Relaxed point defects in K2Zn2O3 (P21/c)

Each is one defect in a periodic cell, named by the atoms that it adds and removes. Nearby atoms may have rearranged, and its site needn't be the most stable one. Unless it was free, the lattice is the bulk crystal's, which may come from another functional.

One interstitial H atom (HK24O36Zn24, charge +1), loosely relaxed in r2SCAN:
85
Lattice="0.6583 0 11.5359 8.4194 -6.1552 -5.7859 8.4194 6.1552 -5.7859" pbc="T T T"
K 14.26 -0.8 -8.249
O 12.599 2.201 -7.497
O 11.335 -0.904 -6.951
Zn 12.482 0.682 -6.234
K 9.662 2.29 -6.209
K 9.94 -3.613 -6.144
O 8.418 -0.001 -5.777
O 14.235 0.006 -5.8
Zn 15.971 -0.712 -5.385
K 13.031 -2.287 -5.349
Zn 10.174 -0.635 -5.314
O 11.324 0.903 -4.601
O 9.991 3.996 -4.11
O 10.081 -2.157 -4.024
K 14.208 0.811 -3.372
K 8.409 -5.383 -3.335
Zn 5.368 -3.77 -3.312
Zn 11.199 -3.757 -3.277
K 8.361 0.784 -3.312
Zn 5.376 2.364 -3.32
Zn 11.191 2.398 -3.32
O 7.14 -3.12 -2.917
O 7.116 3.086 -2.921
O 12.944 3.08 -2.882
Zn 8.867 -2.377 -2.459
K 5.877 -0.82 -2.463
K 11.737 -0.765 -2.483
Zn 8.851 3.778 -2.457
O 10.003 -3.961 -1.698
O 4.202 2.224 -1.691
O 10.007 2.225 -1.72
O 2.921 -0.862 -1.196
O 8.726 -0.869 -1.188
O 14.561 -0.88 -1.215
O 8.733 5.304 -1.211
Zn 9.878 0.677 -0.454
Zn 15.472 0.74 -0.497
K 7.086 2.246 -0.453
K 7.125 -3.895 -0.446
Zn 4.108 0.7 -0.44
K 12.802 2.326 -0.404
O 5.815 -0.034 0.016
O 11.63 -0.003 -0.018
K 4.611 -2.348 0.406
K 10.386 -2.302 0.404
Zn 7.569 -0.72 0.442
Zn 13.346 -0.737 0.411
K 10.335 3.867 0.404
Zn 1.891 -0.7 0.456
O 8.723 -5.332 1.191
O 8.719 0.832 1.183
O 14.518 0.829 1.18
O 2.888 0.887 1.186
O 7.453 -2.259 1.699
O 13.293 -2.245 1.658
O 7.441 3.902 1.663
Zn 8.634 -3.79 2.426
Zn 8.606 2.336 2.448
K 5.808 0.779 2.473
K 11.608 0.768 2.46
O 10.374 -3.106 2.883
O 4.534 3.059 2.898
O 10.359 3.057 2.858
K 9.07 5.271 3.205
Zn 6.284 -2.391 3.316
Zn 12.133 -2.379 3.254
K 3.282 -0.782 3.318
K 9.095 -0.818 3.307
Zn 6.284 3.738 3.3
Zn 12.114 3.75 3.281
O 7.482 -3.985 4.076
O 7.451 2.228 4.088
O 6.181 -0.879 4.581
H 9.209 -5.374 4.93
Zn 7.322 0.687 5.345
Zn 1.486 0.675 5.36
K 4.493 2.25 5.354
O 9.091 -6.005 5.646
O 3.232 -0.038 5.776
K 7.839 -2.299 6.171
Zn 4.996 -0.709 6.199
K 7.824 3.913 6.175
O 6.145 0.841 6.96
O 4.886 -2.224 7.471
K 3.226 0.776 8.229

One interstitial H atom (HK24O36Zn24, charge -1), loosely relaxed in r2SCAN:
85
Lattice="0.6583 0 11.5359 8.4194 -6.1552 -5.7859 8.4194 6.1552 -5.7859" pbc="T T T"
K 14.311 -0.799 -8.288
O 12.612 2.254 -7.514
O 11.332 -0.801 -7.033
Zn 12.512 0.736 -6.269
K 9.782 -3.948 -6.226
K 9.677 2.266 -6.226
O 14.3 0.107 -5.865
Zn 10.169 -0.692 -5.387
Zn 16.013 -0.673 -5.408
K 12.928 -2.02 -5.261
O 11.355 0.836 -4.625
O 10.078 -2.229 -4.136
O 10.041 3.858 -4.115
K 14.24 0.766 -3.352
Zn 11.218 2.358 -3.353
K 8.425 -5.36 -3.329
Zn 11.27 -3.822 -3.341
Zn 5.386 -3.735 -3.332
K 8.37 0.767 -3.311
Zn 5.371 2.386 -3.339
O 7.143 -3.046 -2.924
O 12.982 3.036 -2.918
O 7.134 3.057 -2.909
O 12.899 -2.985 -2.759
Zn 8.918 -2.398 -2.499
K 5.805 -0.77 -2.501
K 11.631 -0.762 -2.465
Zn 8.882 3.742 -2.48
O 4.169 2.224 -1.806
O 10.034 -3.927 -1.698
O 10.055 2.208 -1.727
O 8.853 -0.876 -1.217
O 2.945 -0.82 -1.165
O 14.615 -0.848 -1.233
O 8.781 5.279 -1.225
Zn 15.749 0.691 -0.454
K 7.117 -3.78 -0.435
Zn 9.925 0.71 -0.443
K 7.014 2.251 -0.42
K 12.953 2.313 -0.449
Zn 4.209 0.829 -0.225
O 5.884 -0.26 -0.059
O 11.688 0.047 -0.022
K 4.497 -2.325 0.411
K 10.473 -2.279 0.397
Zn 1.739 -0.736 0.426
Zn 7.648 -0.733 0.394
Zn 13.432 -0.676 0.372
K 10.396 3.861 0.398
H 4.872 1.933 0.728
O 8.746 -5.293 1.16
O 8.756 0.877 1.17
O 14.573 0.889 1.162
O 2.708 0.734 1.337
O 13.315 -2.184 1.629
O 7.541 -2.22 1.719
O 7.465 3.977 1.675
Zn 8.651 -3.777 2.439
K 5.843 0.732 2.448
K 11.658 0.848 2.412
Zn 8.611 2.407 2.423
O 10.389 -3.07 2.864
O 10.361 3.108 2.869
Zn 6.315 -2.407 3.282
Zn 12.153 -2.378 3.28
K 3.265 -0.866 3.331
K 9.165 -0.775 3.276
Zn 6.276 3.76 3.286
Zn 12.112 3.822 3.314
K 9.089 5.385 3.283
O 7.455 -3.962 4.049
O 7.446 2.205 4.042
O 6.184 -0.904 4.579
Zn 1.502 0.701 5.328
Zn 7.321 0.675 5.305
K 4.499 2.256 5.38
O 9.075 0.004 5.747
O 3.241 -0.02 5.776
O 9.054 6.115 5.751
K 7.889 -2.318 6.138
Zn 5.003 -0.696 6.188
K 7.803 3.843 6.159
O 6.165 0.86 6.919
O 4.85 -2.213 7.451
K 3.215 0.769 8.257

One interstitial Na atom (K24NaO36Zn24, charge +1), relaxed in r2SCAN:
85
Lattice="0.6583 0 11.5359 8.4194 -6.1552 -5.7859 8.4194 6.1552 -5.7859" pbc="T T T"
K 14.276 -0.774 -8.262
O 12.611 2.181 -7.521
O 11.49 -0.988 -6.867
K 9.068 -3.982 -6.167
Zn 12.554 0.698 -6.207
K 9.694 2.368 -6.212
Na 11.328 -3.087 -5.816
O 14.37 0.158 -5.815
K 13.573 -2.166 -5.381
Zn 10.185 -0.598 -5.351
Zn 16.105 -0.606 -5.366
O 11.356 0.9 -4.606
O 10.046 -2.212 -4.158
O 10.073 3.968 -4.069
K 8.397 -5.412 -3.315
Zn 5.38 -3.805 -3.334
Zn 11.207 -3.781 -3.279
K 8.368 0.81 -3.33
K 14.192 0.819 -3.331
Zn 5.386 2.36 -3.279
Zn 11.195 2.401 -3.304
O 7.151 -3.126 -2.959
O 7.117 3.106 -2.853
Zn 8.879 -2.377 -2.529
K 5.89 -0.833 -2.467
K 11.696 -0.802 -2.491
Zn 8.886 3.783 -2.468
O 10.04 -3.917 -1.717
O 10.006 2.186 -1.704
O 4.228 2.207 -1.648
O 2.906 -0.912 -1.201
O 8.727 -0.893 -1.218
O 14.503 -0.906 -1.241
O 8.821 5.312 -1.205
K 7.196 -3.796 -0.464
Zn 4.075 0.59 -0.459
Zn 15.648 0.59 -0.468
K 7.208 2.145 -0.487
Zn 9.898 0.654 -0.443
K 12.888 2.247 -0.424
O 5.808 -0.078 0.008
O 11.617 -0.062 0.007
K 4.561 -2.38 0.409
K 10.357 -2.334 0.449
Zn 1.709 -0.704 0.399
Zn 7.577 -0.74 0.427
Zn 13.367 -0.722 0.412
K 10.455 3.881 0.366
O 2.769 0.986 1.053
O 8.829 -5.257 1.193
O 8.723 0.812 1.187
O 14.514 0.816 1.161
O 7.504 3.961 1.643
O 13.296 -2.26 1.66
O 7.472 -2.243 1.715
K 5.856 0.789 2.432
Zn 8.644 2.379 2.407
Zn 8.599 -3.773 2.467
K 11.609 0.733 2.489
O 4.559 3.073 2.744
O 10.399 3.044 2.816
O 4.519 -3.055 2.917
O 10.356 -3.091 3.018
Zn 12.128 -2.38 3.216
K 3.313 -0.735 3.244
Zn 12.145 3.742 3.243
Zn 6.27 -2.383 3.325
K 9.068 -0.792 3.3
Zn 6.316 3.758 3.283
K 9.148 5.324 3.273
O 7.451 2.234 4.024
O 7.402 -3.972 4.098
O 6.183 -0.815 4.543
Zn 1.543 0.703 5.323
Zn 7.338 0.73 5.306
K 4.548 2.308 5.292
O 3.288 0.04 5.736
O 9.106 0.063 5.725
O 8.966 5.984 5.761
K 7.686 -2.142 6.225
Zn 5.01 -0.667 6.178
K 7.722 3.784 6.198
O 6.191 0.87 6.954
O 4.917 -2.207 7.431
K 3.22 0.793 8.229

One interstitial Mg atom (K24MgO36Zn24, charge +2), relaxed in r2SCAN:
85
Lattice="0.6583 0 11.5359 8.4194 -6.1552 -5.7859 8.4194 6.1552 -5.7859" pbc="T T T"
K 16.064 0.122 -8.597
K 13.737 -1.041 -8.142
O 12.711 2.287 -7.476
O 11.33 -0.917 -7.056
K 9.809 -3.776 -6.579
Zn 12.539 0.756 -6.204
K 9.673 2.273 -6.218
O 14.313 0.015 -5.891
K 12.977 -2.275 -5.352
Zn 10.179 -0.729 -5.444
O 8.485 -5.672 -5.292
Zn 16.037 -0.727 -5.347
O 11.322 0.828 -4.661
O 9.97 -2.372 -4.17
O 10.037 3.952 -4.096
Mg 9.144 -4.28 -4.014
Zn 5.407 -3.803 -3.361
K 8.331 0.83 -3.373
K 14.283 0.756 -3.352
Zn 11.226 2.361 -3.375
Zn 5.401 2.332 -3.341
Zn 11.422 -3.74 -3.176
O 7.381 -3.411 -3.188
O 12.968 3.022 -2.92
O 7.097 3.191 -2.876
O 13.013 -2.9 -2.808
Zn 8.834 -2.302 -2.483
K 11.628 -0.68 -2.531
K 5.918 -0.88 -2.446
Zn 8.941 3.648 -2.411
O 9.851 -4.221 -2.046
O 10.061 2.095 -1.767
O 4.141 2.256 -1.761
O 8.698 -0.904 -1.224
O 14.753 -0.783 -1.15
O 2.818 -0.786 -1.143
O 8.908 5.065 -1.04
K 7.091 -3.833 -0.501
Zn 4.043 0.743 -0.473
K 12.96 2.209 -0.477
Zn 9.905 0.666 -0.41
K 7.098 2.35 -0.414
Zn 15.754 0.811 -0.337
O 11.648 -0.059 -0.028
O 5.788 0.062 -0.02
K 10.523 -2.449 0.15
K 4.557 -2.23 0.441
Zn 7.544 -0.654 0.429
Zn 13.418 -0.746 0.356
K 10.58 3.785 0.411
Zn 1.745 -0.615 0.539
O 8.738 -5.285 1.102
O 14.503 0.773 1.232
O 8.706 0.902 1.159
O 2.79 1.054 1.189
O 13.264 -2.343 1.524
O 7.385 -2.206 1.628
O 7.47 3.969 1.746
Zn 8.56 -3.737 2.315
K 5.888 0.892 2.444
K 11.646 0.858 2.418
Zn 8.65 2.446 2.449
O 10.329 -3.052 2.593
O 10.383 3.165 2.901
Zn 12.037 -2.4 3.08
K 9.118 -0.786 3.206
Zn 6.278 -2.378 3.281
K 3.341 -0.801 3.262
Zn 12.145 3.813 3.327
Zn 6.389 3.85 3.392
K 9.092 5.471 3.399
O 7.501 -3.936 4.044
O 7.497 2.263 4.116
O 6.165 -0.82 4.513
Zn 1.512 0.569 5.298
Zn 7.374 0.695 5.313
K 4.733 2.178 5.322
O 3.312 0.025 5.701
O 9.105 -0.031 5.714
K 7.769 -2.217 6.073
Zn 5.041 -0.715 6.177
K 7.929 3.971 6.231
O 6.251 0.774 6.995
O 4.933 -2.229 7.472
K 3.211 0.766 8.141

One interstitial Mg atom (K24MgO36Zn24), loosely relaxed in r2SCAN:
85
Lattice="0.6583 0 11.5359 8.4194 -6.1552 -5.7859 8.4194 6.1552 -5.7859" pbc="T T T"
K 14.232 -0.639 -8.293
O 12.755 2.253 -7.491
O 11.392 -0.736 -7.164
K 9.616 -4.013 -6.268
K 9.657 2.278 -6.321
Zn 12.537 0.716 -6.243
O 14.179 -0.154 -5.716
O 8.357 6.075 -5.713
Zn 10.339 -0.682 -5.544
O 8.332 -0.487 -5.481
K 12.988 -2.416 -5.426
Zn 15.991 -0.723 -5.356
O 11.274 0.932 -4.712
O 10.368 -2.333 -4.465
O 9.946 3.875 -4.113
Mg 8.719 -1.609 -3.799
K 8.392 1.375 -3.673
K 8.449 -5.201 -3.305
Zn 11.209 -3.771 -3.326
Zn 5.502 -3.648 -3.285
K 14.148 0.708 -3.267
Zn 11.133 2.371 -3.32
Zn 5.333 2.472 -3.307
O 7.339 -2.835 -3.056
O 12.882 3.021 -2.9
O 7.006 3.287 -2.786
K 11.767 -0.895 -2.643
K 5.931 -0.612 -2.482
Zn 8.818 3.918 -2.425
O 9.208 -0.543 -2.258
O 4.131 2.165 -1.736
O 9.982 2.382 -1.692
O 10.061 -3.766 -1.645
Zn 8.619 -2.231 -1.37
O 14.65 -1.008 -1.234
O 2.857 -0.874 -1.191
O 8.73 5.45 -1.212
Zn 9.875 0.62 -0.717
Zn 15.721 0.605 -0.475
Zn 9.882 -5.32 -0.419
Zn 4.052 0.663 -0.397
K 7.128 2.193 -0.445
K 12.757 2.377 -0.401
K 6.788 -4.009 -0.209
O 11.708 0.04 -0.222
O 5.815 -0.021 0.014
Zn 13.422 -0.673 0.3
K 4.466 -2.236 0.449
Zn 7.583 -0.913 0.352
K 10.314 3.985 0.407
K 10.693 -2.2 0.547
Zn 1.704 -0.731 0.466
O 8.8 0.734 1.038
O 14.547 0.991 1.121
O 8.705 -5.322 1.204
O 2.863 0.788 1.226
O 13.268 -2.147 1.647
O 7.563 3.847 1.661
O 7.387 -2.217 1.868
K 11.756 0.839 2.27
Zn 8.719 2.26 2.329
Zn 8.584 -3.75 2.416
K 5.884 0.682 2.448
O 4.631 2.941 2.832
O 10.451 3.035 2.796
O 10.339 -3.058 2.909
Zn 6.372 3.641 3.245
Zn 6.179 -2.443 3.317
Zn 12.113 -2.396 3.301
K 3.232 -0.807 3.347
K 9.111 -0.77 3.302
Zn 12.172 3.797 3.273
K 9.097 5.302 3.318
O 7.38 -4.1 3.988
O 7.651 2.029 4.062
O 6.076 -0.878 4.596
K 4.538 2.305 5.303
Zn 7.344 0.54 5.35
O 3.216 0.075 5.789
K 7.39 -2.579 5.972
Zn 4.956 -0.599 6.241
K 7.786 3.8 6.195
O 6.194 0.965 6.925
O 4.962 -2.134 7.494
K 3.125 0.787 8.256

One interstitial Mg atom (K24MgO36Zn24, charge +1, atomic moments summing to 0.7 μB), loosely relaxed in r2SCAN:
85
Lattice="0.6583 0 11.5359 8.4194 -6.1552 -5.7859 8.4194 6.1552 -5.7859" pbc="T T T"
K 14.23 -0.642 -8.293
O 12.736 2.236 -7.484
O 11.359 -0.764 -7.126
K 9.637 -3.975 -6.262
K 9.656 2.267 -6.311
Zn 12.515 0.701 -6.23
O 14.172 -0.152 -5.721
O 8.381 6.106 -5.747
Zn 10.305 -0.698 -5.512
K 12.974 -2.399 -5.417
Zn 15.978 -0.739 -5.36
O 8.304 -0.471 -5.431
O 11.253 0.912 -4.688
O 10.294 -2.311 -4.367
O 9.96 3.895 -4.13
Mg 8.638 -1.558 -3.757
K 8.413 1.361 -3.612
K 8.45 -5.225 -3.326
Zn 11.213 -3.769 -3.333
Zn 5.47 -3.673 -3.282
K 14.136 0.698 -3.272
Zn 11.164 2.402 -3.347
Zn 5.342 2.482 -3.329
O 7.321 -2.851 -2.981
O 12.924 3.039 -2.95
O 7.023 3.292 -2.818
K 11.716 -0.866 -2.611
K 5.884 -0.609 -2.494
Zn 8.832 3.931 -2.45
O 9.033 -0.595 -2.049
O 4.157 2.174 -1.738
O 10.009 2.382 -1.713
O 10.084 -3.817 -1.612
Zn 8.687 -2.429 -1.453
O 14.653 -0.987 -1.231
O 2.884 -0.872 -1.203
O 8.727 5.432 -1.212
Zn 9.915 0.696 -0.673
Zn 15.738 0.613 -0.511
K 7.119 2.232 -0.463
Zn 4.059 0.673 -0.419
K 12.806 2.397 -0.441
K 6.78 -4.012 -0.233
O 11.715 0.07 -0.208
O 5.84 -0.014 -0.005
Zn 13.437 -0.651 0.31
K 4.483 -2.229 0.42
Zn 7.567 -0.795 0.422
Zn 1.718 -0.716 0.439
K 10.325 3.964 0.403
K 10.658 -2.145 0.565
O 8.802 0.717 1.033
O 14.579 0.998 1.106
O 8.698 -5.343 1.191
O 2.892 0.807 1.215
O 13.26 -2.135 1.644
O 7.547 3.836 1.663
O 7.449 -2.233 1.752
K 11.756 0.816 2.296
Zn 8.699 2.264 2.343
Zn 8.62 -3.786 2.398
K 5.802 0.72 2.463
O 10.443 3.012 2.793
O 10.351 -3.065 2.895
O 4.601 2.994 2.855
Zn 6.238 -2.443 3.258
Zn 12.122 -2.4 3.299
K 3.239 -0.821 3.329
K 9.099 -0.792 3.341
Zn 6.357 3.664 3.251
Zn 12.162 3.783 3.264
K 9.114 5.299 3.3
O 7.392 -4.069 3.951
O 7.631 2.028 4.05
O 6.122 -0.902 4.563
Zn 7.336 0.553 5.347
K 4.516 2.309 5.322
Zn 1.475 0.769 5.388
O 3.237 0.041 5.771
K 7.403 -2.604 5.99
Zn 4.979 -0.623 6.213
K 7.806 3.822 6.173
O 6.184 0.959 6.916
O 4.967 -2.149 7.488
K 3.158 0.786 8.24

One interstitial Ag atom (AgK24O36Zn24, charge +1), loosely relaxed in r2SCAN:
85
Lattice="0.6583 0 11.5359 8.4194 -6.1552 -5.7859 8.4194 6.1552 -5.7859" pbc="T T T"
K 14.323 -0.746 -8.308
O 12.656 2.254 -7.479
O 11.397 -0.823 -6.98
Zn 12.558 0.719 -6.232
K 9.705 2.293 -6.225
K 9.523 -3.83 -6.136
O 14.309 0.038 -5.854
O 8.482 0.035 -5.727
K 13.062 -2.26 -5.395
Zn 16.042 -0.665 -5.397
Zn 10.341 -0.657 -5.329
O 11.393 0.9 -4.593
Ag 7.862 -1.48 -4.423
O 10.25 -2.184 -4.053
O 10.057 3.918 -4.098
K 8.45 -5.315 -3.368
Zn 11.301 -3.789 -3.365
K 14.172 0.723 -3.386
Zn 5.345 -3.776 -3.275
Zn 5.395 2.425 -3.299
Zn 11.214 2.417 -3.335
K 8.465 1.024 -3.237
O 7.187 -2.99 -3.053
O 12.977 3.063 -2.896
O 7.131 3.148 -2.843
Zn 8.899 3.843 -2.459
K 11.816 -0.811 -2.442
K 5.741 -0.717 -2.437
Zn 9.063 -2.372 -2.35
O 10.108 -3.906 -1.721
O 4.231 2.214 -1.682
O 10.091 2.275 -1.65
O 14.532 -0.957 -1.205
O 2.931 -0.851 -1.209
O 8.761 -0.828 -1.219
O 8.79 5.366 -1.248
Zn 15.727 0.502 -0.568
K 7.137 -3.843 -0.503
K 12.614 2.253 -0.469
Zn 4.055 0.725 -0.396
Zn 9.911 0.69 -0.427
K 7.094 2.29 -0.403
O 11.634 -0.061 0.009
O 5.81 -0.004 0.023
K 4.538 -2.282 0.408
Zn 1.74 -0.716 0.399
Zn 7.578 -0.675 0.4
Zn 13.403 -0.698 0.446
K 10.349 3.986 0.447
K 10.395 -2.286 0.478
O 8.798 -5.296 1.105
O 14.535 0.902 1.111
O 2.844 0.849 1.176
O 8.737 0.841 1.182
O 7.533 -2.233 1.619
O 13.301 -2.207 1.711
O 7.529 3.961 1.67
Zn 8.682 -3.823 2.39
Zn 8.656 2.367 2.43
K 5.855 0.79 2.459
K 11.629 0.773 2.461
O 4.622 3.039 2.834
O 10.384 -3.083 2.929
O 10.399 3.056 2.855
Zn 6.304 -2.399 3.12
K 9.187 5.389 3.249
Zn 12.139 -2.399 3.34
K 3.315 -0.784 3.278
K 9.093 -0.82 3.338
Zn 6.358 3.731 3.278
Zn 12.115 3.799 3.266
O 7.456 -4.173 3.858
O 7.516 2.182 4.062
O 6.208 -0.874 4.503
Zn 1.542 0.721 5.303
Zn 7.31 0.666 5.313
K 4.521 2.363 5.335
O 3.289 0.045 5.726
K 6.825 -2.93 5.848
O 9.046 6.075 5.755
Zn 5.012 -0.632 6.175
K 7.812 3.793 6.187
O 6.167 0.909 6.934
O 4.858 -2.199 7.434
K 3.258 0.832 8.212

One interstitial Ag atom (AgK24O36Zn24, charge +3), loosely relaxed in r2SCAN:
85
Lattice="0.6583 0 11.5359 8.4194 -6.1552 -5.7859 8.4194 6.1552 -5.7859" pbc="T T T"
K 14.256 -0.73 -8.227
O 12.631 2.122 -7.528
O 11.5 -1.161 -6.747
K 9.634 2.385 -6.215
Zn 12.6 0.76 -6.113
Ag 11.336 -3.086 -5.804
O 8.409 0.039 -5.779
O 14.381 0.184 -5.765
K 13.776 -2.172 -5.338
Zn 16.14 -0.575 -5.327
Zn 10.143 -0.523 -5.316
O 11.33 0.92 -4.617
O 10.112 -2.267 -4.248
O 10.051 4.032 -4.059
K 8.414 -5.454 -3.358
Zn 5.387 -3.843 -3.356
K 8.317 0.849 -3.31
K 14.144 0.82 -3.288
Zn 5.386 2.416 -3.297
Zn 11.162 2.435 -3.297
Zn 11.308 -3.773 -3.201
O 7.182 -3.165 -3.004
O 12.893 3.123 -2.868
O 7.079 3.143 -2.809
Zn 8.869 -2.442 -2.498
K 5.939 -0.872 -2.486
K 11.727 -0.805 -2.488
Zn 8.872 3.817 -2.449
O 10.052 -3.926 -1.759
O 9.971 2.19 -1.721
O 4.156 2.259 -1.559
O 8.755 -0.914 -1.267
O 2.93 -0.927 -1.189
O 14.486 -0.938 -1.23
O 8.805 5.334 -1.196
K 7.195 -3.804 -0.481
Zn 4.114 0.517 -0.484
Zn 9.926 0.65 -0.46
Zn 15.615 0.561 -0.517
K 7.304 2.137 -0.482
K 12.884 2.254 -0.416
O 11.627 -0.072 0.004
O 5.85 -0.048 -0.026
Zn 1.659 -0.761 0.308
K 4.615 -2.386 0.418
K 10.351 -2.347 0.424
Zn 7.607 -0.749 0.404
Zn 13.368 -0.722 0.419
K 10.449 3.879 0.365
O 2.756 1.156 0.936
O 14.531 0.795 1.145
O 8.84 -5.22 1.173
O 8.758 0.785 1.176
O 13.282 -2.253 1.702
O 7.406 -2.227 1.693
O 7.591 3.964 1.678
Zn 8.525 -3.753 2.428
K 5.946 0.781 2.42
Zn 8.692 2.357 2.409
K 11.579 0.698 2.496
O 10.441 3.023 2.821
O 4.633 3.055 2.76
O 10.282 -3.07 2.993
Zn 12.024 -2.386 3.141
K 3.342 -0.7 3.242
Zn 12.174 3.712 3.243
K 9.194 5.332 3.23
Zn 6.225 -2.366 3.33
K 8.976 -0.787 3.308
Zn 6.391 3.743 3.315
O 7.513 2.221 4.046
O 7.32 -3.971 4.062
O 6.147 -0.785 4.553
K 9.538 -3.979 5.318
Zn 1.543 0.701 5.315
Zn 7.308 0.743 5.331
K 4.563 2.32 5.312
O 3.281 0.052 5.742
O 8.958 5.966 5.706
K 7.592 -2.127 6.221
Zn 4.987 -0.662 6.199
K 7.712 3.804 6.215
O 6.165 0.892 7.005
O 4.948 -2.21 7.451
K 3.188 0.799 8.226

One interstitial Ag atom (AgK24O36Zn24, charge -1), loosely relaxed in r2SCAN:
85
Lattice="0.6583 0 11.5359 8.4194 -6.1552 -5.7859 8.4194 6.1552 -5.7859" pbc="T T T"
K 14.294 -0.9 -8.258
O 12.582 2.303 -7.548
O 11.421 -0.719 -7.159
Zn 12.569 0.745 -6.368
K 9.76 2.272 -6.264
K 9.334 -3.944 -6.141
Ag 12.134 -3.167 -6.003
O 14.425 0.275 -5.968
Zn 10.28 -0.774 -5.49
Zn 16.069 -0.637 -5.436
O 11.478 0.811 -4.627
K 13.258 -1.31 -4.46
O 9.943 -2.133 -4.073
O 10.049 3.798 -4.08
Zn 11.215 -3.714 -3.466
K 8.452 0.717 -3.393
K 14.425 1.009 -3.363
Zn 5.456 2.261 -3.42
K 8.347 -5.38 -3.263
Zn 5.359 -3.759 -3.338
Zn 11.253 2.31 -3.339
O 7.098 -3.071 -2.94
O 7.17 2.98 -2.891
O 12.905 -3.076 -2.697
Zn 8.839 -2.383 -2.487
K 5.817 -0.753 -2.467
Zn 8.899 3.673 -2.446
K 11.465 -0.786 -2.331
O 4.308 1.653 -2.046
O 10.004 -3.924 -1.74
O 10.093 2.135 -1.713
O 14.515 -0.79 -1.26
O 8.724 -0.887 -1.166
O 8.829 5.248 -1.226
O 2.786 -0.98 -1.142
K 7.222 -3.7 -0.448
Zn 3.98 0.493 -0.394
Zn 9.832 0.701 -0.392
Zn 15.674 0.682 -0.408
K 12.896 2.232 -0.449
K 6.812 2.274 -0.412
O 5.744 -0.199 0.066
O 11.582 -0.038 0.072
K 10.44 3.858 0.347
K 4.494 -2.411 0.42
K 10.379 -2.339 0.399
Zn 7.539 -0.706 0.439
Zn 13.37 -0.717 0.409
Zn 1.643 -0.783 0.498
O 8.793 -5.268 1.181
O 14.494 0.84 1.189
O 8.613 0.913 1.153
O 2.732 0.707 1.276
O 13.372 -2.274 1.619
O 7.526 -2.234 1.736
O 7.393 4.037 1.69
K 5.729 0.866 2.417
K 11.64 0.909 2.404
Zn 8.575 2.461 2.363
Zn 8.663 -3.752 2.474
O 10.326 3.129 2.797
O 4.569 -3.089 2.917
O 10.416 -3.1 2.904
Zn 12.188 -2.419 3.207
K 9.222 -0.76 3.188
Zn 12.092 3.802 3.234
Zn 6.312 -2.335 3.314
K 3.268 -0.85 3.297
K 9.025 5.344 3.341
Zn 6.284 3.718 3.443
O 7.491 2.253 4.031
O 7.495 -3.909 4.141
O 6.172 -0.808 4.498
Zn 7.414 0.679 5.214
Zn 1.519 0.706 5.287
K 4.462 2.206 5.431
O 9.182 0.005 5.63
O 3.243 -0.031 5.75
O 8.95 6.034 5.827
K 7.755 -2.136 6.211
Zn 5.018 -0.672 6.153
K 7.768 3.799 6.2
O 6.294 0.781 6.822
O 4.858 -2.206 7.399
K 3.028 0.661 8.232

One interstitial Ag atom (AgK24O36Zn24, atomic moments summing to 0.8 μB), loosely relaxed in r2SCAN:
85
Lattice="0.6583 0 11.5359 8.4194 -6.1552 -5.7859 8.4194 6.1552 -5.7859" pbc="T T T"
K 14.288 -0.875 -8.249
O 12.59 2.277 -7.559
O 11.534 -0.852 -7.024
Zn 12.595 0.78 -6.322
K 9.73 2.321 -6.251
K 9.203 -3.959 -6.145
Ag 11.906 -3.206 -5.973
O 14.446 0.296 -5.948
Zn 10.258 -0.701 -5.444
Zn 16.089 -0.616 -5.413
K 13.27 -1.38 -4.579
O 11.465 0.826 -4.632
O 10.05 -2.181 -4.121
O 10.057 3.842 -4.074
Zn 5.376 -3.772 -3.352
Zn 11.211 -3.774 -3.383
K 8.424 0.746 -3.359
K 14.347 0.939 -3.353
Zn 5.446 2.301 -3.403
K 8.347 -5.412 -3.279
Zn 11.246 2.336 -3.338
O 7.131 -3.082 -2.973
O 7.156 3.01 -2.869
Zn 8.874 -2.391 -2.528
K 5.851 -0.776 -2.482
Zn 8.9 3.685 -2.438
K 11.551 -0.781 -2.347
O 4.305 1.816 -1.924
O 10.015 -3.935 -1.743
O 10.085 2.141 -1.72
O 2.81 -0.974 -1.17
O 8.742 -0.901 -1.198
O 14.488 -0.827 -1.248
O 8.833 5.256 -1.215
K 7.255 -3.702 -0.475
Zn 4.008 0.46 -0.416
Zn 15.662 0.648 -0.429
Zn 9.836 0.702 -0.4
K 12.883 2.234 -0.438
K 6.792 2.305 -0.387
O 5.759 -0.176 0.038
O 11.571 -0.044 0.094
K 10.448 3.857 0.347
K 4.538 -2.42 0.413
K 10.353 -2.349 0.403
Zn 7.55 -0.71 0.412
Zn 13.357 -0.711 0.418
Zn 1.65 -0.778 0.462
O 8.602 0.908 1.137
O 8.819 -5.256 1.185
O 2.753 0.769 1.202
O 14.5 0.823 1.182
O 13.345 -2.275 1.636
O 7.502 -2.23 1.72
O 7.406 4.04 1.692
K 5.792 0.821 2.419
Zn 8.586 2.45 2.364
Zn 8.629 -3.757 2.469
K 11.621 0.827 2.479
O 10.346 3.089 2.792
O 4.556 -3.079 2.916
O 10.38 -3.075 2.943
O 4.521 3.031 2.995
Zn 12.139 -2.384 3.169
K 9.125 -0.75 3.209
Zn 12.103 3.785 3.214
Zn 6.296 -2.347 3.316
K 3.279 -0.813 3.274
K 9.079 5.346 3.313
Zn 6.298 3.722 3.415
O 7.492 2.248 4.037
O 7.454 -3.933 4.12
O 6.189 -0.807 4.514
Zn 1.531 0.693 5.296
Zn 7.396 0.701 5.253
K 4.477 2.234 5.391
O 3.259 -0.015 5.745
O 9.174 0.027 5.659
O 8.951 6.012 5.801
K 7.733 -2.139 6.198
Zn 5.016 -0.676 6.151
K 7.75 3.805 6.21
O 6.257 0.809 6.862
O 4.886 -2.205 7.404
K 3.103 0.716 8.224
